Relaxed surfaces of Pb3Zr10B16 (P3m1)

Miller indices refer to the conventional cell with roughly a = 3.2 Å, c = 41.6 Å. A slab's termination, or an adsorbate's site, needn't be the most stable one. Unless it was free, the lattice is the bulk crystal's, which may come from another functional.

A (0001) slab (16 B, 3 Pb and 10 Zr atoms), relaxed in r2SCAN with the first 25 atoms held:
29
Lattice="3.2041 0 0 -1.602 2.7748 0 0 0 53.4631" pbc="T T F"
B 1.602 0.925 11.872
B 0 1.85 11.867
Zr 0 0 13.638
B 1.602 0.925 15.406
B 0 1.85 15.407
Zr 0 0 17.175
B 1.602 0.925 18.941
B 0 1.85 18.943
Zr 0 0 20.708
B 1.602 0.925 22.478
B 0 1.85 22.479
Zr 0 0 24.173
Pb 0 1.85 26.731
Zr 0 0 29.289
B 1.602 0.925 30.984
B 0 1.85 30.983
Zr 0 0 32.754
B 1.602 0.925 34.521
B 0 1.85 34.519
Zr 0 0 36.287
B 1.602 0.925 38.057
B 0 1.85 38.055
Zr 0 0 39.825
B 1.602 0.925 41.596
B 0 1.85 41.59
Pb 1.602 0.925 7.441
Zr 0 0 10.179
Zr 0 0 43.283
Pb 0 1.85 46.022

A (01-17) slab (80 B, 15 Pb and 50 Zr atoms), relaxed in r2SCAN with the first 54 atoms held:
145
Lattice="3.2041 0 0 -1.602 46.0122 0 0 0 27.66" pbc="T T F"
Zr 1.602 6.631 11.507
B 0 8.622 11.6
Zr 0 39.381 11.561
B 1.602 41.377 11.652
Pb 0 21.339 11.8
B 0 29.809 11.937
B 0 16.599 11.967
Zr 1.602 31.8 12.03
Zr 1.602 18.521 12.092
B 0 33.794 12.122
Pb 1.602 0.39 12.372
B 1.602 9.014 12.438
Zr 0 11.005 12.531
B 0 41.766 12.491
B 1.602 12.999 12.623
Zr 1.602 43.693 12.614
Zr 1.602 3.49 12.97
B 1.602 34.184 12.961
B 0 5.417 13.093
Zr 0 36.178 13.052
B 1.602 38.171 13.145
B 0 13.391 13.461
Zr 1.602 28.663 13.491
Zr 1.602 15.384 13.553
B 0 17.375 13.646
B 0 30.585 13.616
Pb 0 25.845 13.783
B 1.602 5.808 13.931
Zr 0 7.803 14.022
B 0 38.56 13.984
B 1.602 9.793 14.116
Zr 1.602 40.552 14.076
B 0 42.548 14.167
Pb 1.602 22.51 14.316
B 1.602 17.771 14.482
B 1.602 30.98 14.453
Zr 0 32.971 14.546
Zr 0 19.692 14.608
B 1.602 34.965 14.638
Pb 0 1.562 14.888
B 0 10.185 14.953
Zr 1.602 12.177 15.046
B 1.602 42.937 15.006
B 0 14.17 15.138
Zr 0 44.865 15.129
Zr 0 4.661 15.485
B 0 35.355 15.476
B 1.602 6.588 15.608
Zr 1.602 37.349 15.568
B 0 39.343 15.66
B 1.602 14.562 15.976
Zr 0 29.834 16.007
Zr 0 16.555 16.068
B 1.602 31.756 16.132
Zr 0 8.767 7.602
Pb 0 23.824 7.744
B 1.602 10.563 7.762
Zr 1.602 1.386 7.872
Zr 0 33.821 8.036
B 1.602 32.058 8.085
B 0 3.065 8.205
Zr 1.602 26.665 8.202
B 1.602 35.744 8.289
B 0 11.031 8.409
Zr 1.602 13.019 8.563
B 0 14.893 8.774
B 0 28.237 8.766
B 1.602 3.506 8.901
B 0 36.203 8.91
Zr 0 5.465 9.037
Pb 1.602 19.961 9.041
B 1.602 7.482 9.114
Zr 1.602 38.207 9.061
B 0 40.1 9.255
Pb 1.602 45.078 9.297
B 1.602 15.361 9.411
B 1.602 28.684 9.449
Zr 0 30.704 9.411
Zr 0 17.228 9.574
B 1.602 32.687 9.68
B 0 7.863 9.917
B 1.602 40.569 9.89
Zr 1.602 9.828 10.077
B 0 11.84 10.112
Zr 0 42.443 10.095
Zr 0 2.277 10.474
B 0 33.053 10.481
B 1.602 4.242 10.582
Zr 1.602 35.026 10.599
B 0 37.02 10.616
Pb 1.602 24.635 10.686
B 1.602 12.229 10.941
Zr 0 27.472 10.999
Zr 0 14.19 11.097
B 1.602 16.187 11.146
B 1.602 29.433 11.089
B 0 4.64 11.397
B 1.602 37.41 11.449
B 1.602 18.533 16.183
B 0 6.959 16.442
Zr 1.602 8.975 16.48
B 1.602 39.724 16.512
Zr 0 41.731 16.533
B 0 10.951 16.643
Pb 1.602 27.032 16.581
B 1.602 43.71 16.696
B 0 18.916 17.01
B 0 32.17 16.954
Zr 1.602 34.168 16.99
Zr 1.602 20.873 17.13
B 0 36.137 17.117
B 1.602 11.332 17.476
Pb 0 23.698 17.465
B 0 44.118 17.526
Zr 0 0.045 17.595
Pb 1.602 2.801 17.61
Zr 0 13.381 17.581
B 1.602 15.372 17.672
B 1.602 36.512 17.916
Zr 1.602 5.89 18.083
B 0 7.757 18.139
Zr 0 38.519 18.186
B 1.602 40.562 18.205
B 0 15.814 18.362
Zr 1.602 31.152 18.531
Zr 1.602 17.647 18.587
B 0 19.635 18.663
B 0 33.026 18.674
B 1.602 8.204 18.782
B 0 41.052 18.853
Zr 0 10.021 19.017
Zr 1.602 42.88 19.079
B 1.602 12.095 19.228
Pb 0 28.477 19.174
B 0 44.891 19.214
B 1.602 33.467 19.302
B 1.602 20.061 19.355
B 1.602 37.167 19.5
Zr 0 35.399 19.556
B 0 12.294 19.677
Zr 0 21.638 19.939
B 1.602 45.382 19.881
Zr 1.602 1.062 20.244
Pb 0 3.933 20.268
Pb 1.602 24.473 20.406

A (01-12) slab (64 B, 12 Pb and 40 Zr atoms), relaxed in r2SCAN with the first 43 atoms held:
116
Lattice="3.2041 0 0 0 42.079 0 0 0 25.873" pbc="T T F"
Zr 0 5.97 10.946
B 0 34.115 10.934
B 1.602 11.347 11.164
Zr 1.602 25.304 11.173
Zr 0 2.535 11.404
B 0 30.609 11.401
B 1.602 37.741 11.385
B 1.602 7.842 11.631
B 0 14.979 11.614
B 0 27.1 11.868
B 1.602 34.235 11.851
B 1.602 4.337 12.097
B 0 11.471 12.081
Zr 0 39.543 12.078
Zr 1.602 16.775 12.308
B 1.602 30.731 12.318
B 0 7.966 12.547
Zr 0 36.109 12.535
Pb 1.602 0.122 12.658
Zr 1.602 13.345 12.765
B 1.602 27.227 12.784
Pb 0 19.552 12.872
B 0 4.46 13.014
Zr 0 32.607 13.001
Zr 1.602 9.838 13.231
B 1.602 37.986 13.218
B 0 15.217 13.449
Pb 1.602 22.894 13.36
Zr 0 29.1 13.468
Zr 1.602 6.336 13.697
B 1.602 34.481 13.685
B 0 11.713 13.915
Zr 0 25.67 13.924
B 0 38.107 14.135
Zr 1.602 2.901 14.154
B 1.602 30.975 14.151
B 0 8.208 14.381
B 1.602 15.345 14.365
B 1.602 27.466 14.618
B 0 34.601 14.602
B 0 4.703 14.847
B 1.602 11.837 14.831
Zr 1.602 39.909 14.829
Pb 1.602 22.603 7.17
Zr 0 31.903 7.622
B 0 3.873 7.686
Zr 1.602 9.145 7.856
Zr 0 28.428 8.072
B 1.602 37.356 8.115
Zr 1.602 5.575 8.197
B 0 14.579 8.327
Zr 0 25.175 8.308
B 1.602 33.563 8.313
Zr 1.602 2.375 8.507
B 0 10.801 8.542
B 0 37.417 8.602
B 1.602 30.255 8.706
B 1.602 14.627 8.821
B 0 7.497 8.926
B 0 33.801 9.085
B 1.602 26.8 9.172
B 1.602 11.035 9.322
B 0 4.019 9.414
Zr 1.602 39.257 9.383
Pb 0 41.9 9.412
Zr 0 16.472 9.601
B 0 30.381 9.585
B 1.602 7.611 9.802
Zr 1.602 35.679 9.755
Pb 1.602 19.191 9.884
Zr 0 12.917 9.984
B 0 26.91 10.047
Pb 0 22.595 10.174
B 1.602 4.114 10.291
Zr 1.602 32.208 10.317
B 0 37.627 10.474
Zr 0 9.445 10.551
B 1.602 14.861 10.707
Zr 1.602 28.75 10.745
Zr 0 17.13 15.103
B 0 31.114 15.061
Zr 1.602 36.51 15.223
B 1.602 8.315 15.312
Zr 0 13.724 15.444
B 0 27.553 15.522
Pb 0 0.524 15.595
B 1.602 4.769 15.708
Zr 1.602 33.055 15.76
Zr 0 10.279 15.972
Pb 1.602 19.862 16.029
B 0 38.335 15.965
B 1.602 15.521 16.195
Zr 1.602 29.43 16.209
Pb 0 23.206 16.364
Zr 0 6.571 16.523
B 0 34.908 16.456
Zr 1.602 25.93 16.61
B 1.602 12.115 16.675
B 1.602 38.451 16.847
B 0 31.379 16.947
Zr 0 3.363 17.098
B 0 15.628 17.071
B 1.602 8.588 17.198
B 1.602 35.132 17.226
B 1.602 5.005 17.41
B 0 12.334 17.447
B 0 27.745 17.407
B 1.602 31.433 17.455
Zr 0 40.205 17.597
B 0 8.679 17.673
Zr 1.602 17.279 17.924
B 1.602 27.811 17.904
Zr 0 36.805 17.918
Zr 1.602 13.985 18.153
Pb 1.602 0.774 18.482
Pb 0 19.863 19.029

A (01-17) slab (80 B, 15 Pb and 50 Zr atoms), relaxed in r2SCAN with the first 53 atoms held:
145
Lattice="3.2041 0 0 -1.602 46.0122 0 0 0 27.5683" pbc="T T F"
Pb 1.602 22.51 11.361
B 1.602 17.771 11.528
Zr 0 32.971 11.592
Zr 0 19.692 11.653
B 1.602 34.965 11.683
Pb 0 1.562 11.934
B 0 10.185 11.999
Zr 1.602 12.177 12.092
B 1.602 42.937 12.052
B 0 14.17 12.184
Zr 0 44.865 12.175
Zr 0 4.661 12.531
B 0 35.355 12.522
Zr 1.602 37.349 12.614
B 1.602 6.588 12.654
B 0 39.343 12.706
B 1.602 14.562 13.022
Zr 0 16.555 13.114
Zr 0 29.834 13.052
B 1.602 18.546 13.207
B 1.602 31.756 13.178
Pb 1.602 27.017 13.344
B 0 6.979 13.492
B 1.602 39.731 13.545
Zr 1.602 8.974 13.583
Zr 0 41.723 13.638
B 0 10.964 13.677
B 1.602 43.719 13.729
Pb 0 23.682 13.877
B 0 18.942 14.043
B 0 32.151 14.014
Zr 1.602 34.143 14.107
Zr 1.602 20.864 14.169
B 0 36.136 14.199
Pb 1.602 2.733 14.449
B 1.602 11.357 14.515
Zr 0 13.348 14.608
B 0 44.109 14.568
Zr 0 0.024 14.69
B 1.602 15.341 14.7
Zr 1.602 5.833 15.046
B 1.602 36.527 15.037
Zr 0 38.521 15.129
B 0 7.759 15.169
B 1.602 40.514 15.221
B 0 15.733 15.537
Zr 1.602 17.726 15.63
Zr 1.602 31.006 15.568
B 0 19.717 15.723
B 0 32.927 15.693
Pb 0 28.188 15.859
B 1.602 8.15 16.008
B 0 40.903 16.061
Pb 1.602 25.059 7.264
Zr 0 2.564 7.43
Zr 0 27.896 7.721
Zr 1.602 35.133 7.686
B 1.602 4.214 7.79
B 0 36.931 7.851
Zr 0 14.134 8.104
B 1.602 12.367 8.16
B 1.602 29.495 8.287
B 1.602 16.069 8.36
B 0 4.663 8.485
B 1.602 37.394 8.5
Zr 1.602 6.672 8.593
Pb 0 21.116 8.594
Zr 0 39.386 8.652
B 0 8.493 8.812
B 1.602 41.272 8.85
Pb 1.602 0.244 8.865
B 0 16.508 8.989
B 0 29.91 8.992
Zr 1.602 18.386 9.128
Zr 1.602 31.846 9.108
B 0 33.848 9.196
B 1.602 8.978 9.46
Zr 0 11.016 9.475
B 0 41.743 9.478
B 1.602 13.021 9.745
Zr 1.602 43.617 9.671
B 1.602 34.222 10.003
Zr 1.602 3.449 10.056
B 0 5.424 10.139
Pb 0 25.825 10.19
Zr 0 36.184 10.163
B 1.602 38.198 10.196
B 0 13.395 10.544
Zr 1.602 28.654 10.516
Zr 1.602 15.362 10.669
B 0 17.36 10.703
B 0 30.595 10.665
B 1.602 5.819 10.965
B 0 38.583 11.026
Zr 0 7.799 11.131
B 1.602 9.805 11.149
Zr 1.602 40.55 11.178
B 0 42.543 11.227
B 1.602 30.989 11.479
Zr 0 10.15 16.04
Zr 1.602 42.909 16.092
B 1.602 12.12 16.2
B 0 44.89 16.256
B 1.602 33.315 16.509
B 1.602 20.094 16.571
Zr 0 35.327 16.558
Zr 0 22.059 16.657
B 1.602 37.3 16.728
B 0 12.512 17.029
Pb 1.602 24.903 17.003
Zr 1.602 14.504 17.055
B 1.602 45.291 17.088
Zr 1.602 1.223 17.154
Pb 0 3.999 17.176
B 0 16.474 17.178
B 0 37.68 17.563
Zr 0 7.121 17.67
B 1.602 9 17.727
Zr 1.602 39.743 17.666
B 0 41.749 17.743
B 1.602 16.84 17.979
Zr 0 32.239 18.068
Zr 0 18.823 18.249
B 1.602 20.844 18.211
B 1.602 34.1 18.212
B 0 9.478 18.368
B 1.602 42.202 18.414
Zr 1.602 11.331 18.583
Pb 1.602 29.515 18.62
Zr 0 44.056 18.637
B 0 13.333 18.734
B 0 0.059 18.779
B 0 21.291 18.893
B 0 34.533 18.854
Zr 1.602 36.362 19.099
B 0 38.439 19.31
B 1.602 0.56 19.44
B 1.602 13.788 19.36
Zr 1.602 22.859 19.465
Zr 0 15.707 19.622
B 1.602 17.471 19.572
Zr 0 2.254 19.799
Pb 1.602 5.133 19.83
B 1.602 38.63 19.76
Pb 0 25.699 19.947

A (01-14) slab (64 B, 12 Pb and 40 Zr atoms), relaxed in r2SCAN with the first 42 atoms held:
116
Lattice="3.2041 0 0 0 43.1629 0 0 0 25.7525" pbc="T T F"
Zr 1.602 1.758 11.099
Zr 0 12.653 11.071
B 0 26.895 11.11
B 1.602 30.554 11.094
B 1.602 37.864 11.063
B 1.602 7.29 11.541
B 1.602 14.597 11.511
Zr 0 32.501 11.533
B 0 3.634 11.557
Zr 0 9.234 11.981
B 1.602 27.138 12.003
B 1.602 34.448 11.972
B 0 38.101 11.957
B 1.602 11.181 12.42
B 0 14.841 12.403
Zr 0 29.083 12.442
Zr 1.602 39.977 12.415
B 1.602 3.872 12.451
Pb 0 42.687 12.651
Zr 0 5.82 12.89
Zr 1.602 16.711 12.863
B 1.602 31.03 12.881
B 0 34.683 12.866
Pb 0 19.537 13.068
Pb 1.602 22.913 13.127
B 1.602 7.764 13.33
B 0 11.42 13.314
Zr 0 25.739 13.332
Zr 1.602 36.629 13.306
B 0 38.578 13.744
Zr 0 2.472 13.781
Zr 1.602 13.367 13.753
B 1.602 27.609 13.792
B 0 31.267 13.775
B 1.602 4.347 14.239
B 0 8.003 14.223
B 0 15.311 14.193
Zr 1.602 33.215 14.214
B 1.602 38.815 14.638
Zr 1.602 9.948 14.663
B 0 27.852 14.684
B 0 35.161 14.653
Pb 1.602 21.943 6.874
Pb 0 17.824 7.23
Zr 1.602 15.149 7.558
Zr 0 24.671 7.769
B 1.602 29.797 7.873
B 0 10.143 8.149
Zr 1.602 35.284 8.064
B 1.602 6.428 8.35
Zr 0 1.258 8.375
Zr 1.602 11.867 8.417
B 0 29.909 8.357
B 0 37.041 8.529
B 1.602 26.133 8.598
B 0 6.578 8.806
B 0 13.831 8.865
Zr 1.602 31.887 8.906
B 1.602 2.834 8.989
Zr 1.602 8.667 9.198
B 1.602 37.378 9.235
B 0 33.796 9.338
B 0 26.426 9.362
Pb 1.602 41.926 9.421
B 1.602 14.081 9.734
Zr 1.602 28.364 9.749
Zr 0 39.197 9.732
B 0 3.148 9.77
B 0 10.513 9.83
Pb 0 22.254 9.859
Pb 1.602 18.774 10.011
Zr 0 15.948 10.133
Zr 1.602 5.056 10.231
B 0 30.339 10.202
B 1.602 34.026 10.199
B 0 7.074 10.632
B 1.602 10.737 10.68
Zr 1.602 24.993 10.674
Zr 0 35.915 10.691
Zr 0 40.725 15.038
B 0 4.579 15.13
B 0 11.859 15.059
B 1.602 15.57 15.091
Zr 1.602 29.807 15.056
Pb 1.602 0.291 15.514
Zr 1.602 6.556 15.504
Zr 0 17.553 15.498
B 1.602 35.388 15.545
B 0 31.693 15.55
B 1.602 12.089 15.909
Pb 1.602 20.454 15.872
B 0 8.473 16.006
Pb 0 23.737 16.007
Zr 1.602 26.52 16.009
Zr 0 37.39 16.008
B 1.602 31.926 16.41
B 1.602 39.356 16.422
Zr 0 13.953 16.521
B 0 28.346 16.517
Zr 1.602 3.274 16.593
Zr 0 33.839 16.84
B 1.602 8.703 16.864
B 1.602 16.065 16.901
B 0 5.124 16.954
B 1.602 28.678 17.22
B 0 39.705 17.181
Zr 0 10.716 17.337
B 0 16.199 17.349
B 1.602 35.826 17.385
B 1.602 12.432 17.591
B 1.602 5.472 17.678
Zr 0 30.44 17.683
Zr 1.602 41.313 17.816
B 0 35.938 17.867
Zr 0 7.218 18.135
Pb 0 0.953 18.346

A (01-16) slab (80 B, 15 Pb and 50 Zr atoms), relaxed in r2SCAN with the first 54 atoms held:
145
Lattice="3.2041 0 0 0 44.9113 0 0 0 27.8324" pbc="T T F"
B 0 2.578 11.627
B 1.602 10.176 11.582
Zr 1.602 4.565 11.83
Zr 0 12.161 11.786
B 0 6.547 12.034
B 1.602 14.143 11.99
B 0 30.964 12.247
B 1.602 38.561 12.203
Pb 1.602 43.197 12.344
Zr 0 40.478 12.434
Zr 0 25.422 12.468
Zr 1.602 32.95 12.451
Pb 1.602 22.593 12.601
B 1.602 27.334 12.7
B 0 34.935 12.654
B 0 14.492 12.847
B 1.602 6.892 12.893
Pb 0 19.233 12.946
Zr 1.602 1.347 13.114
Zr 0 8.875 13.097
Zr 1.602 16.403 13.08
B 0 3.264 13.345
B 1.602 10.86 13.301
B 1.602 35.276 13.514
B 0 27.682 13.558
Zr 0 37.26 13.718
Zr 1.602 29.665 13.762
B 1.602 39.248 13.921
B 0 31.651 13.965
B 1.602 3.607 14.204
B 0 11.204 14.159
Zr 0 5.594 14.407
Zr 1.602 13.189 14.363
B 1.602 7.576 14.612
B 0 15.172 14.567
B 1.602 31.993 14.824
B 0 39.59 14.78
Pb 0 44.225 14.921
Zr 1.602 26.451 15.045
Zr 0 33.979 15.028
Zr 1.602 41.507 15.011
Pb 0 23.622 15.178
B 1.602 35.964 15.231
B 0 28.363 15.278
B 1.602 15.52 15.424
B 0 7.92 15.47
Pb 1.602 20.262 15.523
Zr 0 2.375 15.691
Zr 1.602 9.904 15.674
Zr 0 17.432 15.657
B 1.602 4.292 15.922
B 0 11.889 15.878
B 1.602 28.71 16.135
B 0 36.305 16.091
Pb 0 16.755 7.435
Zr 1.602 14.056 7.842
B 0 33.121 7.831
B 1.602 4.988 7.919
B 0 12.412 7.899
B 1.602 25.522 7.878
Zr 1.602 44.43 7.899
Zr 0 6.756 7.957
B 1.602 8.615 8.325
B 0 25.685 8.337
B 1.602 33.295 8.282
B 0 1.118 8.365
Zr 1.602 27.744 8.646
Zr 0 35.36 8.612
B 1.602 37.176 8.949
B 0 9.058 8.976
B 0 29.543 9.002
B 1.602 1.543 9.08
Zr 1.602 11.068 9.142
Zr 0 3.581 9.166
Pb 0 42.071 9.201
B 1.602 5.549 9.537
B 0 13.068 9.491
B 0 37.578 9.611
B 1.602 29.931 9.694
Pb 0 21.504 9.875
Zr 1.602 24.371 9.869
Zr 0 31.9 9.864
Zr 1.602 39.428 9.89
Pb 1.602 18.171 9.999
B 0 26.328 10.124
B 1.602 33.948 10.066
B 1.602 13.439 10.291
B 0 5.881 10.357
Zr 0 15.345 10.485
Zr 0 0.274 10.581
Zr 1.602 7.842 10.592
B 0 9.827 10.719
B 1.602 2.246 10.756
B 0 34.275 10.923
B 1.602 26.662 10.973
Zr 1.602 36.238 11.2
Zr 0 28.63 11.251
B 1.602 30.625 11.411
B 0 38.233 11.367
Zr 0 30.709 16.322
Zr 1.602 38.29 16.298
B 1.602 32.679 16.543
B 0 40.272 16.517
B 0 4.632 16.786
B 1.602 12.209 16.752
Zr 1.602 6.634 16.924
Zr 0 14.203 16.868
B 0 8.601 17.15
B 1.602 16.168 17.122
B 0 33.035 17.379
B 1.602 40.641 17.357
Zr 1.602 35.029 17.546
Zr 0 42.564 17.553
Pb 1.602 0.426 17.714
Zr 0 27.542 17.682
B 1.602 29.452 17.829
B 0 36.984 17.817
B 0 16.478 17.939
B 1.602 8.931 17.969
Pb 1.602 24.729 18.19
Pb 0 21.287 18.256
Zr 1.602 3.524 18.38
Zr 0 10.91 18.356
Zr 1.602 18.357 18.434
B 0 5.398 18.545
B 1.602 12.953 18.469
B 1.602 37.317 18.639
B 0 29.813 18.651
Zr 0 39.342 18.838
Zr 1.602 31.797 18.861
B 0 13.395 19.133
B 0 33.74 19.136
B 1.602 41.297 19.108
B 1.602 5.814 19.193
Zr 0 7.72 19.549
Zr 1.602 15.219 19.51
B 1.602 9.484 19.589
B 0 17.038 19.573
B 1.602 34.16 19.812
B 0 41.732 19.805
Zr 1.602 28.697 20.126
Zr 0 35.96 20.076
Zr 1.602 43.434 20.24
Pb 0 1.389 20.418
Pb 0 26.117 20.829

A (10-10) slab (64 B, 12 Pb and 40 Zr atoms), relaxed in r2SCAN with the first 58 atoms held:
116
Lattice="3.2041 0 0 0 41.7114 0 0 0 27.0241" pbc="T T F"
B 1.602 4.253 11.2
B 1.602 7.79 11.2
B 1.602 11.326 11.2
B 1.602 14.865 11.2
Pb 1.602 22.48 11.2
B 1.602 26.852 11.2
B 1.602 30.386 11.2
B 1.602 33.921 11.2
B 1.602 37.458 11.2
Zr 0 2.558 12.125
Zr 0 6.023 12.125
Zr 0 9.556 12.125
Zr 0 13.093 12.125
Zr 0 16.554 12.125
Zr 0 25.158 12.125
Zr 0 28.618 12.125
Zr 0 32.155 12.125
Zr 0 35.688 12.125
Zr 0 39.153 12.125
Pb 1.602 0 13.05
B 1.602 4.252 13.05
B 1.602 7.788 13.05
B 1.602 11.324 13.05
B 1.602 14.859 13.05
Pb 1.602 19.232 13.05
B 1.602 26.847 13.05
B 1.602 30.387 13.05
B 1.602 33.924 13.05
B 1.602 37.459 13.05
B 0 4.253 13.975
B 0 7.79 13.975
B 0 11.326 13.975
B 0 14.865 13.975
Pb 0 22.48 13.975
B 0 26.852 13.975
B 0 30.386 13.975
B 0 33.921 13.975
B 0 37.458 13.975
Zr 1.602 2.558 14.899
Zr 1.602 6.023 14.899
Zr 1.602 9.556 14.899
Zr 1.602 13.093 14.899
Zr 1.602 16.554 14.899
Zr 1.602 25.158 14.899
Zr 1.602 28.618 14.899
Zr 1.602 32.155 14.899
Zr 1.602 35.688 14.899
Zr 1.602 39.153 14.899
Pb 0 0 15.824
B 0 4.252 15.824
B 0 7.788 15.824
B 0 11.324 15.824
B 0 14.859 15.824
Pb 0 19.232 15.824
B 0 26.847 15.824
B 0 30.387 15.824
B 0 33.924 15.824
B 0 37.459 15.824
B 1.602 7.808 7.89
B 1.602 14.824 7.889
B 1.602 30.324 7.877
B 1.602 33.907 7.856
B 1.602 37.538 7.908
Pb 0 22.613 8.204
B 0 7.795 8.395
B 0 14.829 8.39
B 0 30.298 8.387
B 0 33.918 8.38
B 0 37.553 8.41
Zr 1.602 2.671 9.376
Zr 1.602 6.018 9.407
Zr 1.602 9.559 9.409
Zr 1.602 13.077 9.412
Zr 1.602 16.563 9.367
Zr 1.602 25.166 9.395
Zr 1.602 28.56 9.419
Zr 1.602 32.12 9.369
Zr 1.602 35.716 9.369
Zr 1.602 39.244 9.425
Pb 0 0.13 9.781
Pb 0 19.281 9.86
B 0 4.265 10.329
B 0 7.79 10.282
B 0 11.32 10.325
B 0 14.863 10.291
B 0 26.821 10.324
B 0 30.354 10.285
B 0 33.924 10.286
B 0 37.495 10.287
B 1.602 4.236 16.748
B 1.602 7.791 16.7
B 1.602 11.326 16.743
B 1.602 14.877 16.705
B 1.602 26.859 16.734
B 1.602 30.43 16.714
B 1.602 33.926 16.722
B 1.602 37.43 16.718
Pb 1.602 22.434 17.158
Zr 0 6.031 17.605
Zr 0 9.554 17.616
Zr 0 13.104 17.616
Zr 0 16.535 17.632
Zr 0 28.649 17.62
Zr 0 32.184 17.564
Zr 0 35.679 17.573
Zr 0 2.499 17.75
Zr 0 25.154 17.661
Zr 0 39.112 17.666
B 1.602 4.282 18.642
B 1.602 11.327 18.631
B 1.602 26.893 18.631
Pb 1.602 19.082 18.831
Pb 1.602 41.601 18.811
B 0 4.301 19.149
B 0 11.317 19.13
B 0 26.892 19.134
